Relaxed structures from a DFT study of the gas-phase abstraction Co(tmeda)Cl2 + H → Co(tmeda)Cl + HCl; tmeda: tetramethylethylenediamine

They can include metastable forms and fragments. Learned potentials proposed many of the starting structures.

The reactants' complex (6 C, 2 Cl, 1 Co, 17 H and 2 N atoms, triplet), relaxed in ωB97X-D3(BJ):
28
pbc="F F F"
Co -1.325 -0.583 0.534
C 0.972 -0.358 2.426
H 0.261 -0.391 3.262
H 1.158 -1.39 2.101
H 1.914 0.109 2.768
N 0.378 0.409 1.318
C -0.001 1.753 1.788
H 0.88 2.28 2.197
H -0.772 1.661 2.563
H -0.434 2.334 0.966
C 1.321 0.497 0.18
H 2.047 1.315 0.339
H 1.894 -0.439 0.144
C 0.576 0.701 -1.131
H 1.296 0.813 -1.964
H -0.022 1.623 -1.083
N -0.357 -0.415 -1.389
C 0.364 -1.642 -1.767
H 0.951 -1.475 -2.689
H -0.363 -2.447 -1.93
H 1.026 -1.974 -0.96
C -1.288 -0.057 -2.471
H -2.002 -0.88 -2.616
H -0.742 0.118 -3.416
H -1.854 0.839 -2.19
Cl -1.125 -2.736 0.898
Cl -2.878 0.951 0.249
H -1.876 -0.614 1.872
